Relaxed structures: P42/mnm RuO2(100) on P41212 TeO2(101)

6 cells of RuO2(100) on 2 of TeO2(101), with [010] along [10-1]; the film is strained by +2.4% and +0.4% in the plane and −1.7% along its normal. The learned potential PET-MAD placed the film on the substrate, for up to three pairs of terminations. DFT then relaxed up to 6 Å on each side of the interface, with the rest of the substrate held and the rest of the film rigid, and the same atoms of each slab alone.

The interface (152 O, 36 Ru and 40 Te atoms), relaxed in r2SCAN+rVV10:
228
Lattice="0 8.9761 0 -9.5518 0 0 0 0 46.08" pbc="T T F"
O -5.684 0.232 6.542
O -0.908 0.232 6.542
Te -4.819 7.467 6.643
Te -0.043 7.467 6.643
O -8.831 5.413 6.785
O -4.055 5.413 6.785
O -5.524 2.971 7.043
O -0.748 2.971 7.043
Te -6.876 1.696 7.372
Te -2.1 1.696 7.372
O -6.179 6.709 7.722
O -1.404 6.709 7.722
O -8.517 8.15 8.131
O -3.741 8.15 8.131
Te -9.382 4.393 8.267
Te -4.606 4.393 8.267
O -7.988 3.124 8.523
O -3.212 3.124 8.523
O -6.44 1.051 9.11
O -1.664 1.051 9.11
O -7.931 5.573 9.414
O -3.155 5.573 9.414
Te -7.28 7.318 9.405
Te -2.504 7.318 9.405
Te -4.866 1.395 10.554
Te -0.091 1.395 10.554
O -8.893 7.744 10.715
O -4.117 7.744 10.715
O -5.422 3.183 10.766
O -0.646 3.183 10.766
O -5.924 5.796 11.273
O -1.148 5.796 11.273
Te -7.055 4.29 11.575
Te -2.279 4.29 11.575
O -6.008 0.507 11.778
O -1.233 0.507 11.778
O -8.396 1.86 12.198
O -3.62 1.86 12.198
Te -9.443 7.053 12.401
Te -4.667 7.053 12.401
O -8.319 5.567 12.688
O -3.543 5.567 12.688
O -7.82 8.14 13.212
O -3.044 8.14 13.212
O -6.507 3.693 13.277
O -1.731 3.693 13.277
Te -7.273 0.957 13.412
Te -2.497 0.957 13.412
Te -4.885 3.952 14.608
Te -0.109 3.952 14.608
O -8.895 1.215 14.743
O -4.119 1.215 14.743
O -5.432 5.744 14.808
O -0.656 5.744 14.808
O -5.931 8.317 15.332
O -1.155 8.317 15.332
Te -7.055 6.831 15.619
Te -2.279 6.831 15.619
O -6.008 3.049 15.822
O -1.233 3.049 15.822
O -8.396 4.401 16.242
O -3.62 4.401 16.242
Te -9.443 0.618 16.445
Te -4.667 0.618 16.445
O -8.319 8.109 16.732
O -3.543 8.109 16.732
O -7.82 1.705 17.255
O -3.044 1.705 17.255
O -6.507 6.234 17.321
O -1.731 6.234 17.321
Te -7.273 3.498 17.456
Te -2.497 3.498 17.456
Te -4.885 6.493 18.652
Te -0.109 6.493 18.652
O -8.895 3.756 18.787
O -4.119 3.756 18.787
O -5.432 8.285 18.852
O -0.656 8.285 18.852
O -5.931 1.882 19.375
O -1.155 1.882 19.375
Te -7.055 0.396 19.663
Te -2.279 0.396 19.663
O -6.008 5.59 19.866
O -1.233 5.59 19.866
O -8.396 6.942 20.285
O -3.62 6.942 20.285
Te -9.441 3.179 20.503
Te -4.677 3.174 20.501
O -8.362 1.661 20.817
O -3.508 1.715 20.777
O -7.82 4.241 21.322
O -1.717 8.732 21.343
O -3.13 4.296 21.383
O -6.522 8.839 21.391
Te -7.235 6.022 21.495
Te -2.53 6.075 21.538
Te -0.009 0.012 22.58
Te -4.775 0.17 22.65
O -4.101 6.596 22.85
O -5.205 2.006 22.966
O -0.763 1.623 23.1
O -8.524 6.231 23.158
O -0.87 4.151 23.283
O -5.817 4.534 23.628
O -1.142 7.825 23.69
Te -2.361 2.986 23.86
O -5.816 8.447 24.049
O -3.321 0.516 24.087
O -8.392 0.351 24.262
Te -6.634 2.934 24.298
O -3.058 4.787 24.43
Te -9.509 5.322 24.525
Te -4.567 5.859 24.583
O -8.293 3.984 25.044
Te -1.979 8.752 25.185
Te -7.379 8.351 25.506
O -1.913 2.765 25.64
O -5.581 3.066 25.849
O -2.863 7.207 25.75
O -9.06 7.668 26.191
O -7.233 0.997 26.581
O -3.934 1.035 26.815
O -4.178 5.416 26.836
O -7.252 5.683 26.788
O -0.898 5.46 26.9
O -0.792 0.981 27.058
Ru -5.541 1.886 27.51
Ru -2.397 1.888 27.569
Ru -2.542 6.243 27.614
Ru -8.809 1.848 27.688
Ru -8.898 6.347 27.673
Ru -5.719 6.241 27.757
O -4.012 2.832 28.336
O -7.191 2.797 28.369
O -0.827 2.817 28.435
O -0.966 7.249 28.44
O -4.091 7.258 28.418
O -7.281 7.298 28.471
O -5.618 0.582 28.935
O -8.802 0.526 29.006
O -2.469 0.574 28.994
O -8.801 4.999 29.017
O -2.444 4.988 29.02
O -5.637 4.952 29.054
Ru -7.224 4.098 29.827
Ru -4.024 4.098 29.817
Ru -0.839 4.133 29.835
Ru -0.88 8.637 29.791
Ru -7.213 8.668 29.811
Ru -4.055 8.658 29.773
O -5.634 7.771 30.648
O -2.461 7.775 30.648
O -8.806 3.243 30.662
O -5.623 3.228 30.66
O -2.442 3.246 30.659
O -8.828 7.771 30.659
O -7.221 1.032 31.177
O -4.042 1.02 31.164
O -0.857 1.02 31.165
O -7.226 5.497 31.166
O -4.035 5.5 31.161
O -0.86 5.521 31.168
Ru -8.815 1.873 32.026
Ru -5.628 1.875 32.024
Ru -2.448 1.871 32.02
Ru -8.813 6.375 32.008
Ru -5.633 6.37 32.003
Ru -2.45 6.377 32.007
O -7.223 2.74 32.862
O -4.039 2.74 32.862
O -0.855 2.74 32.862
O -7.223 7.228 32.862
O -4.039 7.228 32.862
O -0.855 7.228 32.862
O -8.815 0.496 33.346
O -5.631 0.496 33.346
O -2.447 0.496 33.346
O -8.815 4.984 33.346
O -5.631 4.984 33.346
O -2.447 4.984 33.346
Ru -7.223 4.125 34.203
Ru -4.039 4.125 34.203
Ru -0.855 4.125 34.203
Ru -7.223 8.613 34.203
Ru -4.039 8.613 34.203
Ru -0.855 8.613 34.203
O -8.814 3.276 35.056
O -5.63 3.276 35.056
O -2.446 3.276 35.056
O -8.814 7.764 35.056
O -5.63 7.764 35.056
O -2.446 7.764 35.056
O -7.222 1.031 35.551
O -4.038 1.031 35.551
O -0.855 1.031 35.551
O -7.222 5.519 35.551
O -4.038 5.519 35.551
O -0.855 5.519 35.551
Ru -8.815 1.886 36.406
Ru -5.631 1.886 36.406
Ru -2.447 1.886 36.406
Ru -8.815 6.374 36.406
Ru -5.631 6.374 36.406
Ru -2.447 6.374 36.406
O -7.223 2.731 37.266
O -4.039 2.731 37.266
O -0.855 2.731 37.266
O -7.223 7.219 37.266
O -4.039 7.219 37.266
O -0.855 7.219 37.266
O -8.814 0.521 37.771
O -5.63 0.521 37.771
O -2.446 0.521 37.771
O -8.814 5.009 37.771
O -5.63 5.009 37.771
O -2.446 5.009 37.771
Ru -7.224 4.043 38.613
Ru -4.04 4.043 38.613
Ru -0.857 4.043 38.613
Ru -7.224 8.531 38.613
Ru -4.04 8.531 38.613
Ru -0.857 8.531 38.613
O -8.815 3.483 39.518
O -5.631 3.483 39.518
O -2.448 3.483 39.518
O -8.815 7.971 39.518
O -5.631 7.971 39.518
O -2.448 7.971 39.518

The strained slab of P42/mnm RuO2(100) alone (72 O and 36 Ru atoms), relaxed in r2SCAN+rVV10:
108
Lattice="0 8.9761 0 -9.5518 0 0 0 0 25.92" pbc="T T F"
O -7.2 1.294 6.545
O -4.016 1.294 6.545
O -0.832 1.293 6.545
O -7.2 5.781 6.545
O -4.016 5.782 6.545
O -0.832 5.782 6.545
Ru -8.792 1.825 7.464
Ru -5.608 1.825 7.464
Ru -2.424 1.825 7.463
Ru -8.792 6.313 7.463
Ru -5.608 6.313 7.463
Ru -2.424 6.313 7.463
O -7.199 2.801 8.304
O -4.015 2.801 8.305
O -0.832 2.801 8.305
O -7.199 7.289 8.305
O -4.016 7.289 8.304
O -0.831 7.289 8.304
O -8.792 0.505 8.81
O -5.608 0.505 8.81
O -2.424 0.505 8.81
O -8.792 4.993 8.81
O -5.608 4.993 8.81
O -2.424 4.993 8.81
Ru -7.2 4.151 9.665
Ru -4.016 4.151 9.665
Ru -0.832 4.151 9.665
Ru -7.2 8.639 9.665
Ru -4.016 8.639 9.665
Ru -0.832 8.639 9.665
O -8.792 3.286 10.521
O -5.608 3.287 10.521
O -2.424 3.286 10.521
O -8.792 7.774 10.521
O -5.608 7.774 10.521
O -2.424 7.775 10.522
O -7.2 1.04 11.01
O -4.016 1.04 11.01
O -0.832 1.04 11.01
O -7.2 5.527 11.01
O -4.016 5.528 11.01
O -0.832 5.528 11.01
Ru -8.791 1.893 11.868
Ru -5.607 1.893 11.868
Ru -2.424 1.893 11.868
Ru -8.791 6.382 11.868
Ru -5.607 6.382 11.868
Ru -2.424 6.382 11.868
O -7.2 2.754 12.715
O -4.016 2.754 12.715
O -0.832 2.754 12.715
O -7.2 7.242 12.715
O -4.016 7.242 12.715
O -0.832 7.242 12.715
O -8.792 0.51 13.2
O -5.608 0.51 13.2
O -2.424 0.51 13.2
O -8.792 4.998 13.2
O -5.608 4.998 13.2
O -2.424 4.998 13.2
Ru -7.2 4.14 14.056
Ru -4.016 4.14 14.056
Ru -0.832 4.14 14.056
Ru -7.2 8.628 14.056
Ru -4.016 8.628 14.056
Ru -0.832 8.628 14.056
O -8.791 3.29 14.909
O -5.607 3.29 14.909
O -2.423 3.29 14.909
O -8.791 7.778 14.909
O -5.607 7.778 14.909
O -2.423 7.778 14.909
O -7.199 1.045 15.405
O -4.016 1.045 15.405
O -0.832 1.045 15.405
O -7.199 5.533 15.405
O -4.016 5.533 15.405
O -0.832 5.533 15.405
Ru -8.791 1.9 16.26
Ru -5.608 1.9 16.26
Ru -2.424 1.9 16.26
Ru -8.791 6.388 16.26
Ru -5.608 6.388 16.26
Ru -2.424 6.388 16.26
O -7.2 2.746 17.119
O -4.016 2.746 17.119
O -0.832 2.746 17.119
O -7.2 7.234 17.119
O -4.016 7.234 17.119
O -0.832 7.234 17.119
O -8.791 0.535 17.625
O -5.607 0.535 17.625
O -2.423 0.535 17.625
O -8.791 5.023 17.625
O -5.607 5.023 17.625
O -2.423 5.023 17.625
Ru -7.201 4.057 18.466
Ru -4.018 4.057 18.466
Ru -0.834 4.057 18.466
Ru -7.201 8.545 18.466
Ru -4.018 8.545 18.466
Ru -0.834 8.545 18.466
O -8.792 3.497 19.371
O -5.609 3.497 19.371
O -2.425 3.497 19.371
O -8.792 7.985 19.371
O -5.609 7.985 19.371
O -2.425 7.985 19.371
